Relaxed surfaces of CaCu6O8 (Fm-3m)

Miller indices refer to the conventional cell with roughly a = 9.3 Å. A slab's termination, or an adsorbate's site, needn't be the most stable one. Unless it was free, the lattice is the bulk crystal's, which may come from another functional.

A (111) slab (2 Ca, 12 Cu and 16 O atoms), relaxed in RPBE with the first 18 atoms held:
30
Lattice="6.633 0 0 3.3154 5.7449 0 0 0 24.2766" pbc="T T F"
O 1.975 1.141 6.535
O 4.656 1.141 6.534
O 3.315 3.462 6.534
Ca -0.001 0 6.973
Cu 3.316 0.049 7.191
Cu 1.7 2.848 7.191
Cu 4.931 2.848 7.191
O 6.632 2.227 7.839
O 5.244 4.631 7.839
O 8.019 4.631 7.839
O -0.001 0 9.411
Cu 6.632 1.915 9.756
Cu 4.973 4.787 9.756
Cu 8.29 4.787 9.756
O 6.632 3.83 10.101
O 6.632 1.601 11.676
O 4.701 4.943 11.676
O 8.56 4.943 11.676
Cu 1.665 0.962 12.424
Cu 4.965 0.962 12.424
Cu 3.315 3.82 12.424
Ca 6.631 3.829 12.513
O 3.315 0.327 13.216
O 1.94 2.708 13.216
O 4.689 2.708 13.216
Cu 3.315 0.058 15.18
Cu 1.707 2.842 15.18
Cu 4.922 2.842 15.18
O 6.631 3.829 15.232
O 3.315 1.914 15.701

A (111) slab (2 Ca, 12 Cu and 16 O atoms), relaxed in RPBE with the first 19 atoms held:
30
Lattice="6.633 0 0 3.3154 5.7449 0 0 0 24.2766" pbc="T T F"
O 3.316 1.915 6.058
O 6.632 3.83 6.483
Cu 3.316 0.053 6.576
Cu 1.703 2.846 6.576
Cu 4.928 2.846 6.576
O 3.315 0.315 8.528
O 1.93 2.714 8.528
O 4.7 2.714 8.528
Cu 1.657 0.957 9.313
Cu 4.973 0.957 9.313
Cu 3.314 3.829 9.313
Ca 6.631 3.829 9.313
O 6.632 1.601 10.101
O 4.701 4.943 10.101
O 8.56 4.943 10.101
O 6.632 3.83 11.676
Cu 6.632 1.915 12.021
Cu 4.973 4.787 12.021
Cu 8.29 4.787 12.021
O -0.001 0 12.408
O 6.632 2.228 13.939
O 5.245 4.63 13.939
O 8.018 4.63 13.939
Cu 3.316 0.048 14.59
Cu 1.699 2.848 14.59
Cu 4.932 2.848 14.59
Ca -0.001 0 14.825
O 1.976 1.141 15.246
O 4.655 1.141 15.247
O 3.315 3.462 15.247

A (111) slab with H added as an adsorbate (2 Ca, 12 Cu, 1 H and 16 O atoms), relaxed in RPBE with the first 19 atoms held:
31
Lattice="6.633 0 0 3.3154 5.7449 0 0 0 24.2766" pbc="T T F"
O 3.316 1.915 6.058
O 6.632 3.83 6.483
Cu 3.316 0.053 6.576
Cu 1.703 2.846 6.576
Cu 4.928 2.846 6.576
O 3.315 0.315 8.528
O 1.93 2.714 8.528
O 4.7 2.714 8.528
Cu 1.657 0.957 9.313
Cu 4.973 0.957 9.313
Cu 3.314 3.829 9.313
Ca 6.631 3.829 9.313
O 6.632 1.601 10.101
O 4.701 4.943 10.101
O 8.56 4.943 10.101
O 6.632 3.83 11.676
Cu 6.632 1.915 12.021
Cu 4.973 4.787 12.021
Cu 8.29 4.787 12.021
O -0.001 0 12.418
O 6.631 2.214 13.948
O 5.231 4.637 13.948
O 8.014 4.628 13.922
Cu 4.924 2.843 14.639
Cu 8.292 2.894 14.646
Cu 6.651 5.736 14.646
Ca 9.924 5.731 14.835
O 4.649 1.131 15.369
O 3.303 3.462 15.369
O 1.993 1.151 15.57
H 2.671 1.543 16.165

A (111) slab with H added as an adsorbate (2 Ca, 12 Cu, 1 H and 16 O atoms), relaxed in RPBE with the first 19 atoms held:
31
Lattice="6.633 0 0 3.3154 5.7449 0 0 0 24.2766" pbc="T T F"
O 3.316 1.915 6.058
O 6.632 3.83 6.483
Cu 3.316 0.053 6.576
Cu 1.703 2.846 6.576
Cu 4.928 2.846 6.576
O 3.315 0.315 8.528
O 1.93 2.714 8.528
O 4.7 2.714 8.528
Cu 1.657 0.957 9.313
Cu 4.973 0.957 9.313
Cu 3.314 3.829 9.313
Ca 6.631 3.829 9.313
O 6.632 1.601 10.101
O 4.701 4.943 10.101
O 8.56 4.943 10.101
O 6.632 3.83 11.676
Cu 6.632 1.915 12.021
Cu 4.973 4.787 12.021
Cu 8.29 4.787 12.021
O 9.941 5.741 12.429
O 6.664 2.211 13.924
O 5.245 4.667 13.924
O 8.031 4.638 13.984
Cu 5.041 2.911 14.574
Cu 3.294 0.039 14.664
Cu 1.681 2.834 14.664
Ca 9.917 5.727 14.868
O 1.919 1.108 15.368
O 4.55 1.258 15.478
O 3.364 3.312 15.478
H 3.744 2.162 15.787

A (111) slab with OH added as an adsorbate (2 Ca, 12 Cu, 1 H and 17 O atoms), relaxed in RPBE with the first 18 atoms held:
32
Lattice="6.633 0 0 3.3154 5.7449 0 0 0 24.2766" pbc="T T F"
O 1.975 1.141 6.535
O 4.656 1.141 6.534
O 3.315 3.462 6.534
Ca -0.001 0 6.973
Cu 3.316 0.049 7.191
Cu 1.7 2.848 7.191
Cu 4.931 2.848 7.191
O 6.632 2.227 7.839
O 5.244 4.631 7.839
O 8.019 4.631 7.839
O -0.001 0 9.411
Cu 6.632 1.915 9.756
Cu 4.973 4.787 9.756
Cu 8.29 4.787 9.756
O 6.632 3.83 10.101
O 6.632 1.601 11.676
O 4.701 4.943 11.676
O 8.56 4.943 11.676
Cu 3.314 3.819 12.393
Cu 1.662 0.954 12.457
Cu 4.968 0.954 12.457
Ca 6.631 3.841 12.513
O 1.954 2.709 13.179
O 4.674 2.709 13.178
O 3.314 0.306 13.314
O 6.63 3.803 15.01
Cu 1.695 2.883 15.119
Cu 4.931 2.883 15.12
Cu 3.314 0.084 15.242
O 3.313 2.01 15.625
O 6.629 5.519 17.044
H 3.314 0.659 17.454

A (111) slab with OH added as an adsorbate (2 Ca, 12 Cu, 1 H and 17 O atoms), relaxed in RPBE with the first 18 atoms held:
32
Lattice="6.633 0 0 3.3154 5.7449 0 0 0 24.2766" pbc="T T F"
O 1.975 1.141 6.535
O 4.656 1.141 6.534
O 3.315 3.462 6.534
Ca -0.001 0 6.973
Cu 3.316 0.049 7.191
Cu 1.7 2.848 7.191
Cu 4.931 2.848 7.191
O 6.632 2.227 7.839
O 5.244 4.631 7.839
O 8.019 4.631 7.839
O -0.001 0 9.411
Cu 6.632 1.915 9.756
Cu 4.973 4.787 9.756
Cu 8.29 4.787 9.756
O 6.632 3.83 10.101
O 6.632 1.601 11.676
O 4.701 4.943 11.676
O 8.56 4.943 11.676
Cu 1.668 0.961 12.418
Cu 3.317 3.818 12.418
Cu 4.973 0.957 12.455
Ca 6.624 3.833 12.517
O 3.325 0.338 13.232
O 1.944 2.706 13.175
O 4.685 2.694 13.232
O 6.673 3.805 14.978
Cu 1.665 2.867 15.093
Cu 3.007 0.061 15.162
Cu 4.765 3.108 15.161
O 3.199 1.981 15.672
O 4.678 4.956 16.109
H 4.781 4.897 17.073

A (111) slab with H added as an adsorbate (2 Ca, 12 Cu, 1 H and 16 O atoms), relaxed in RPBE with the first 15 atoms held:
31
Lattice="6.633 0 0 3.3154 5.7449 0 0 0 24.2766" pbc="T T F"
O 3.316 1.915 6.058
O 6.632 3.83 6.483
Cu 3.316 0.053 6.576
Cu 1.703 2.846 6.576
Cu 4.928 2.846 6.576
O 3.315 0.315 8.528
O 1.93 2.714 8.528
O 4.7 2.714 8.528
Cu 1.657 0.957 9.313
Cu 4.973 0.957 9.313
Cu 3.314 3.829 9.313
Ca 6.631 3.829 9.313
O 6.632 1.601 10.101
O 4.701 4.943 10.101
O 8.56 4.943 10.101
O 6.622 3.824 11.674
Cu 6.622 1.904 12.025
Cu 4.959 4.783 12.025
Cu 8.297 4.791 12.005
O 9.944 5.743 12.42
O 6.62 2.209 13.949
O 5.222 4.63 13.949
O 8.01 4.625 13.908
Cu 4.913 2.837 14.639
Cu 8.283 2.891 14.639
Cu 6.644 5.729 14.639
Ca 9.915 5.726 14.839
O 4.64 1.124 15.367
O 3.292 3.457 15.367
O 1.985 1.147 15.562
H 2.661 1.537 16.159

A (111) slab with H added as an adsorbate (2 Ca, 12 Cu, 1 H and 16 O atoms), relaxed in RPBE with the first 15 atoms held:
31
Lattice="6.633 0 0 3.3154 5.7449 0 0 0 24.2766" pbc="T T F"
O 3.316 1.915 6.058
O 6.632 3.83 6.483
Cu 3.316 0.053 6.576
Cu 1.703 2.846 6.576
Cu 4.928 2.846 6.576
O 3.315 0.315 8.528
O 1.93 2.714 8.528
O 4.7 2.714 8.528
Cu 1.657 0.957 9.313
Cu 4.973 0.957 9.313
Cu 3.314 3.829 9.313
Ca 6.631 3.829 9.313
O 6.632 1.601 10.101
O 4.701 4.943 10.101
O 8.56 4.943 10.101
O 6.634 3.831 11.677
Cu 6.647 1.899 12.006
Cu 4.967 4.808 12.006
Cu 8.295 4.79 12.037
O 9.941 5.741 12.432
O 6.676 2.209 13.912
O 5.251 4.678 13.912
O 8.036 4.641 13.993
Cu 5.05 2.916 14.555
Cu 3.299 0.045 14.66
Cu 1.688 2.835 14.66
Ca 9.925 5.731 14.872
O 1.926 1.112 15.369
O 4.559 1.263 15.464
O 3.373 3.318 15.464
H 3.755 2.169 15.772

A (111) slab with CH3 added as an adsorbate (1 C, 2 Ca, 12 Cu, 3 H and 16 O atoms), relaxed in RPBE with the first 15 atoms held:
34
Lattice="6.633 0 0 3.3154 5.7449 0 0 0 24.2766" pbc="T T F"
O 3.316 1.915 6.058
O 6.632 3.83 6.483
Cu 3.316 0.053 6.576
Cu 1.703 2.846 6.576
Cu 4.928 2.846 6.576
O 3.315 0.315 8.528
O 1.93 2.714 8.528
O 4.7 2.714 8.528
Cu 1.657 0.957 9.313
Cu 4.973 0.957 9.313
Cu 3.314 3.829 9.313
Ca 6.631 3.829 9.313
O 6.632 1.601 10.101
O 4.701 4.943 10.101
O 8.56 4.943 10.101
O 6.621 3.823 11.673
Cu 6.628 1.907 12.026
Cu 4.964 4.787 12.026
Cu 8.291 4.788 12.009
O 9.94 5.74 12.404
O 7.989 4.613 13.915
O 6.642 2.211 13.951
O 5.235 4.648 13.951
Cu 4.925 2.844 14.622
Cu 3.324 0.004 14.678
Cu 1.665 2.877 14.678
Ca 9.894 5.713 14.78
O 4.658 1.136 15.335
O 3.312 3.467 15.336
O 1.885 1.089 15.666
C 2.153 1.244 17.074
H 3.091 1.787 17.236
H 2.218 0.248 17.545
H 1.322 1.795 17.545

A (111) slab with CH3 added as an adsorbate (1 C, 2 Ca, 12 Cu, 3 H and 16 O atoms), relaxed in RPBE with the first 15 atoms held:
34
Lattice="6.633 0 0 3.3154 5.7449 0 0 0 24.2766" pbc="T T F"
O 1.975 1.141 6.535
O 4.656 1.141 6.535
O 3.315 3.462 6.535
Ca -0.001 0 6.973
Cu 3.316 0.049 7.191
Cu 1.699 2.848 7.191
Cu 4.931 2.848 7.191
O 6.632 2.227 7.839
O 5.244 4.631 7.839
O 8.019 4.631 7.839
O -0.001 0 9.411
Cu 6.632 1.915 9.756
Cu 4.973 4.787 9.756
Cu 8.29 4.787 9.756
O 6.632 3.83 10.101
O 6.632 1.602 11.673
O 4.703 4.943 11.673
O 8.56 4.943 11.673
Cu 1.666 0.962 12.446
Cu 4.965 0.962 12.447
Cu 3.315 3.819 12.447
Ca 6.632 3.829 12.446
O 3.316 0.323 13.249
O 1.937 2.709 13.249
O 4.693 2.711 13.249
Cu 5.032 2.909 15.162
Cu 8.229 2.904 15.162
Cu 6.634 5.676 15.162
O 6.632 3.83 15.571
O 3.315 1.914 15.915
C 3.314 1.914 17.369
H 2.422 1.392 17.754
H 4.21 1.403 17.755
H 3.307 2.946 17.754

A (111) slab with N added as an adsorbate (2 Ca, 12 Cu, 1 N and 16 O atoms), relaxed in RPBE with the first 19 atoms held:
31
Lattice="6.633 0 0 3.3154 5.7449 0 0 0 24.2766" pbc="T T F"
O 3.316 1.915 6.058
O 6.632 3.83 6.483
Cu 3.316 0.053 6.576
Cu 1.703 2.846 6.576
Cu 4.928 2.846 6.576
O 3.315 0.315 8.528
O 1.93 2.714 8.528
O 4.7 2.714 8.528
Cu 1.657 0.957 9.313
Cu 4.973 0.957 9.313
Cu 3.314 3.829 9.313
Ca 6.631 3.829 9.313
O 6.632 1.601 10.101
O 4.701 4.943 10.101
O 8.56 4.943 10.101
O 6.632 3.83 11.676
Cu 6.632 1.915 12.021
Cu 4.973 4.787 12.021
Cu 8.29 4.787 12.021
O 0 0 12.396
O 6.631 2.138 13.949
O 5.167 4.674 13.949
O 8.096 4.675 13.949
Cu 5.062 2.923 14.715
Cu 8.2 2.924 14.715
Cu 6.631 5.641 14.715
Ca 0 0 14.758
O 2.19 1.265 15.697
O 4.439 1.265 15.697
O 3.315 3.212 15.698
N 3.315 1.914 16.368

A (111) slab with N added as an adsorbate (2 Ca, 12 Cu, 1 N and 16 O atoms), relaxed in RPBE with the first 18 atoms held:
31
Lattice="6.633 0 0 3.3154 5.7449 0 0 0 24.2766" pbc="T T F"
O 1.975 1.141 6.535
O 4.656 1.141 6.534
O 3.315 3.462 6.534
Ca -0.001 0 6.973
Cu 3.316 0.049 7.191
Cu 1.7 2.848 7.191
Cu 4.931 2.848 7.191
O 6.632 2.227 7.839
O 5.244 4.631 7.839
O 8.019 4.631 7.839
O -0.001 0 9.411
Cu 6.632 1.915 9.756
Cu 4.973 4.787 9.756
Cu 8.29 4.787 9.756
O 6.632 3.83 10.101
O 6.632 1.601 11.676
O 4.701 4.943 11.676
O 8.56 4.943 11.676
Ca 6.638 3.833 12.378
Cu 4.976 0.949 12.515
Cu 1.646 0.95 12.484
Cu 3.309 3.836 12.515
O 3.301 0.292 13.33
O 1.903 2.713 13.33
O 4.696 2.712 13.328
Cu 5.459 3.153 14.954
Cu 8.113 2.8 15.179
Cu 6.48 5.628 15.179
N 2.756 1.591 15.978
O 6.786 3.919 15.994
O 3.71 2.143 16.488

A (111) slab with CO added as an adsorbate (1 C, 2 Ca, 12 Cu and 17 O atoms), relaxed in RPBE with the first 19 atoms held:
32
Lattice="6.633 0 0 3.3154 5.7449 0 0 0 24.2766" pbc="T T F"
O 3.316 1.915 6.058
O 6.632 3.83 6.483
Cu 3.316 0.053 6.576
Cu 1.703 2.846 6.576
Cu 4.928 2.846 6.576
O 3.315 0.315 8.528
O 1.93 2.714 8.528
O 4.7 2.714 8.528
Cu 1.657 0.957 9.313
Cu 4.973 0.957 9.313
Cu 3.314 3.829 9.313
Ca 6.631 3.829 9.313
O 6.632 1.601 10.101
O 4.701 4.943 10.101
O 8.56 4.943 10.101
O 6.632 3.83 11.676
Cu 6.632 1.915 12.021
Cu 4.973 4.787 12.021
Cu 8.29 4.787 12.021
O 0 0 12.434
O 6.632 2.183 13.951
O 5.205 4.654 13.951
O 8.057 4.654 13.951
Cu 5.009 2.894 14.656
Cu 8.254 2.894 14.656
Cu 6.631 5.704 14.657
Ca -0.001 0 14.858
O 2.147 1.242 15.574
O 4.484 1.242 15.574
O 3.315 3.266 15.571
C 3.315 1.915 16.313
O 3.315 1.918 17.53

A (111) slab with CO added as an adsorbate (1 C, 2 Ca, 12 Cu and 17 O atoms), relaxed in RPBE with the first 19 atoms held:
32
Lattice="6.633 0 0 3.3154 5.7449 0 0 0 24.2766" pbc="T T F"
O 3.316 1.915 6.058
O 6.632 3.83 6.483
Cu 3.316 0.053 6.576
Cu 1.703 2.846 6.576
Cu 4.928 2.846 6.576
O 3.315 0.315 8.528
O 1.93 2.714 8.528
O 4.7 2.714 8.528
Cu 1.657 0.957 9.313
Cu 4.973 0.957 9.313
Cu 3.314 3.829 9.313
Ca 6.631 3.829 9.313
O 6.632 1.601 10.101
O 4.701 4.943 10.101
O 8.56 4.943 10.101
O 6.632 3.83 11.676
Cu 6.632 1.915 12.021
Cu 4.973 4.787 12.021
Cu 8.29 4.787 12.021
O 3.314 5.725 12.417
O 5.24 4.71 13.907
O 8.026 4.701 13.91
O 6.636 2.083 14.016
Cu 1.666 2.848 14.513
Cu 4.976 2.853 14.506
Cu 6.634 5.503 14.833
Ca 3.315 5.623 14.965
O 3.322 3.305 15.122
O 2.212 0.647 16.139
O 4.422 0.628 16.155
C 3.316 1.036 16.84
O 3.314 1.631 17.89

A (111) slab with CO2H added as an adsorbate (1 C, 2 Ca, 12 Cu, 1 H and 18 O atoms), relaxed in RPBE with the first 19 atoms held:
34
Lattice="6.633 0 0 3.3154 5.7449 0 0 0 24.2766" pbc="T T F"
O 3.316 1.915 6.058
O 6.632 3.83 6.483
Cu 3.316 0.053 6.576
Cu 1.703 2.846 6.576
Cu 4.928 2.846 6.576
O 3.315 0.315 8.528
O 1.93 2.714 8.528
O 4.7 2.714 8.528
Cu 1.657 0.957 9.313
Cu 4.973 0.957 9.313
Cu 3.314 3.829 9.313
Ca 6.631 3.829 9.313
O 6.632 1.601 10.101
O 4.701 4.943 10.101
O 8.56 4.943 10.101
O 6.632 3.83 11.676
Cu 6.632 1.915 12.021
Cu 4.973 4.787 12.021
Cu 8.29 4.787 12.021
O 9.946 5.744 12.428
O 6.636 2.212 13.936
O 5.218 4.642 13.941
O 8.015 4.619 13.911
Cu 4.928 2.844 14.598
Cu 8.292 2.902 14.63
Cu 6.648 5.739 14.62
Ca 9.89 5.693 14.947
O 4.643 1.139 15.271
O 3.314 3.426 15.378
O 1.894 1.152 15.542
H 3.07 2.584 16.804
C 1.863 1.137 16.935
O 1.133 0.318 17.48
O 2.613 2.038 17.534

A (111) slab with O2H added as an adsorbate (2 Ca, 12 Cu, 1 H and 18 O atoms), relaxed in RPBE with the first 15 atoms held:
33
Lattice="6.633 0 0 3.3154 5.7449 0 0 0 24.2766" pbc="T T F"
O 1.975 1.141 6.535
O 4.656 1.141 6.535
O 3.315 3.462 6.535
Ca -0.001 0 6.973
Cu 3.316 0.049 7.191
Cu 1.699 2.848 7.191
Cu 4.931 2.848 7.191
O 6.632 2.227 7.839
O 5.244 4.631 7.839
O 8.019 4.631 7.839
O -0.001 0 9.411
Cu 6.632 1.915 9.756
Cu 4.973 4.787 9.756
Cu 8.29 4.787 9.756
O 6.632 3.83 10.101
O 6.627 1.618 11.664
O 4.714 4.931 11.664
O 8.558 4.942 11.664
Cu 1.668 0.963 12.388
Cu 4.968 0.964 12.436
Cu 3.318 3.822 12.436
Ca 6.631 3.83 12.511
O 3.312 0.347 13.181
O 1.955 2.696 13.181
O 4.696 2.712 13.297
O 6.631 3.832 15
Cu 3.254 0.005 15.146
Cu 1.628 2.82 15.145
Cu 4.909 2.837 15.201
O 3.207 1.855 15.718
H 3.588 2.077 17.088
O 5.222 3.016 17.084
O 4.226 2.455 17.858

A (111) slab with O2H added as an adsorbate (2 Ca, 12 Cu, 1 H and 18 O atoms), relaxed in RPBE with the first 15 atoms held:
33
Lattice="6.633 0 0 3.3154 5.7449 0 0 0 24.2766" pbc="T T F"
O 1.975 1.141 6.535
O 4.656 1.141 6.535
O 3.315 3.462 6.535
Ca -0.001 0 6.973
Cu 3.316 0.049 7.191
Cu 1.699 2.848 7.191
Cu 4.931 2.848 7.191
O 6.632 2.227 7.839
O 5.244 4.631 7.839
O 8.019 4.631 7.839
O -0.001 0 9.411
Cu 6.632 1.915 9.756
Cu 4.973 4.787 9.756
Cu 8.29 4.787 9.756
O 6.632 3.83 10.101
O 6.621 1.61 11.663
O 4.715 4.933 11.661
O 8.555 4.947 11.665
Cu 1.658 0.963 12.396
Cu 3.315 3.82 12.426
Cu 4.972 0.959 12.458
Ca 6.623 3.832 12.512
O 3.31 0.339 13.216
O 1.942 2.701 13.168
O 4.701 2.699 13.275
O 6.614 3.864 15.002
Cu 3.154 0.091 15.145
Cu 8.267 2.871 15.105
Cu 4.795 3.055 15.181
O 3.2 1.963 15.637
O 4.516 3.99 16.836
O 5.283 5.215 16.977
H 5.959 4.947 17.633

A (111) slab with O2H added as an adsorbate (2 Ca, 12 Cu, 1 H and 18 O atoms), relaxed in RPBE with the first 15 atoms held:
33
Lattice="6.633 0 0 3.3154 5.7449 0 0 0 24.2766" pbc="T T F"
O 1.975 1.141 6.535
O 4.656 1.141 6.535
O 3.315 3.462 6.535
Ca -0.001 0 6.973
Cu 3.316 0.049 7.191
Cu 1.699 2.848 7.191
Cu 4.931 2.848 7.191
O 6.632 2.227 7.839
O 5.244 4.631 7.839
O 8.019 4.631 7.839
O -0.001 0 9.411
Cu 6.632 1.915 9.756
Cu 4.973 4.787 9.756
Cu 8.29 4.787 9.756
O 6.632 3.83 10.101
O 6.62 1.609 11.664
O 4.717 4.935 11.661
O 8.555 4.951 11.666
Cu 1.661 0.962 12.4
Cu 3.318 3.823 12.424
Cu 4.972 0.962 12.463
Ca 6.623 3.832 12.507
O 3.314 0.338 13.229
O 1.947 2.702 13.159
O 4.698 2.703 13.282
O 6.635 3.851 14.955
Cu 8.282 2.87 15.095
Cu 3.175 0.072 15.158
Cu 4.812 3.048 15.191
O 3.199 1.951 15.653
O 4.7 3.877 16.913
O 5.494 5.103 17.028
H 1.474 0.011 17.218

A (111) slab with S added as an adsorbate (2 Ca, 12 Cu, 16 O and 1 S atoms), relaxed in RPBE with the first 15 atoms held:
31
Lattice="6.633 0 0 3.3154 5.7449 0 0 0 24.2766" pbc="T T F"
O 3.316 1.915 6.058
O 6.632 3.83 6.483
Cu 3.316 0.053 6.576
Cu 1.703 2.846 6.576
Cu 4.928 2.846 6.576
O 3.315 0.315 8.528
O 1.93 2.714 8.528
O 4.7 2.714 8.528
Cu 1.657 0.957 9.313
Cu 4.973 0.957 9.313
Cu 3.314 3.829 9.313
Ca 6.631 3.829 9.313
O 6.632 1.601 10.101
O 4.701 4.943 10.101
O 8.56 4.943 10.101
O 6.649 3.84 11.724
Cu 6.718 1.864 11.999
Cu 8.315 4.802 12.043
Cu 4.973 4.887 11.999
O 9.921 5.729 12.395
O 7.001 2.009 13.933
O 5.239 5.06 13.933
O 8.145 4.704 14.006
Cu 5.795 3.347 14.147
Cu 3.444 0.062 14.843
Cu 1.775 2.951 14.843
Ca 0.019 0.011 14.934
O 4.641 1.213 16.107
O 3.371 3.413 16.107
O 2.239 1.293 16.16
S 3.507 2.025 16.821
